Relaxed structures: CoAl(110) on Ti-ended Ti3SiC2(0001) (312 MAX structure)

The metal film is strained to fit the substrate, and the learned potential PET-MAD placed it. DFT then relaxed the substrate's upper half and the film's two nearest planes, with the rest of the film rigid.

The substrate's slab alone (20 C, 10 Si and 30 Ti atoms), relaxed in r2SCAN+rVV10:
60
Lattice="4.5923 -2.6514 0 6.1231 5.3027 0 0 0 35.2165" pbc="T T F"
Si 3.06 -0.002 5.5
Si 6.122 -0.002 5.5
Si 4.591 2.65 5.5
Si 7.652 2.65 5.5
Si 6.121 5.301 5.5
Ti 3.061 -1.768 7.644
Ti 1.53 0.884 7.644
Ti 4.592 0.884 7.644
Ti 7.654 0.884 7.644
Ti 6.123 3.535 7.644
C 1.531 -0.884 8.748
C 4.592 -0.884 8.748
C 3.062 1.767 8.748
C 6.123 1.767 8.748
C 9.185 1.767 8.748
Ti 0 0 10.032
Ti 3.062 0 10.032
Ti 6.123 0 10.032
Ti 4.592 2.651 10.032
Ti 7.654 2.651 10.032
C 3.061 -1.768 11.312
C 1.531 0.884 11.312
C 4.592 0.884 11.312
C 7.654 0.884 11.312
C 6.123 3.535 11.312
Ti 1.531 -0.884 12.421
Ti 4.592 -0.884 12.421
Ti 3.062 1.768 12.421
Ti 6.123 1.768 12.421
Ti 9.185 1.768 12.421
Si 0 0 14.446
Si 3.062 0 14.446
Si 6.123 0 14.446
Si 4.592 2.651 14.446
Si 7.654 2.651 14.446
Ti 1.531 -0.884 16.487
Ti 4.593 -0.884 16.487
Ti 3.062 1.767 16.487
Ti 6.123 1.767 16.487
Ti 9.185 1.767 16.487
C 3.062 -1.768 17.59
C 1.531 0.883 17.59
C 4.593 0.883 17.59
C 7.654 0.883 17.59
C 6.123 3.534 17.59
Ti 0.001 -0.001 18.853
Ti 3.062 -0.001 18.853
Ti 6.124 -0.001 18.853
Ti 4.593 2.651 18.853
Ti 7.655 2.651 18.853
C 1.532 -0.885 20.187
C 4.593 -0.885 20.187
C 3.063 1.767 20.187
C 6.124 1.767 20.187
C 9.185 1.767 20.187
Ti 3.063 -1.769 21.218
Ti 1.532 0.883 21.218
Ti 4.593 0.883 21.218
Ti 7.655 0.883 21.218
Ti 6.124 3.534 21.218

The strained film alone (16 Al and 16 Co atoms), relaxed in r2SCAN+rVV10:
32
Lattice="4.5923 -2.6514 0 6.1231 5.3027 0 0 0 35.2165" pbc="T T F"
Al 3.622 -1.913 23.174
Al 1.326 -0.587 23.174
Al 5.536 1.401 23.174
Al 3.24 2.727 23.174
Co 5.727 -0.919 23.449
Co 3.431 0.407 23.449
Co 7.64 2.395 23.449
Co 5.344 3.721 23.449
Co 2.473 -1.251 25.4
Al 4.578 -0.257 25.39
Co 0.177 0.074 25.399
Co 6.683 0.737 25.4
Al 2.282 1.068 25.39
Al 8.788 1.731 25.39
Co 4.387 2.063 25.399
Al 6.491 3.057 25.39
Al 3.62 -1.915 27.43
Co 5.725 -0.921 27.43
Al 1.324 -0.59 27.43
Co 3.429 0.405 27.43
Al 5.534 1.399 27.43
Co 7.639 2.393 27.43
Al 3.238 2.725 27.43
Co 5.342 3.719 27.43
Co 2.472 -1.252 29.422
Al 4.577 -0.258 29.422
Co 0.176 0.073 29.422
Co 6.682 0.736 29.422
Al 2.281 1.067 29.422
Al 8.787 1.73 29.422
Co 4.386 2.062 29.422
Al 6.491 3.056 29.422
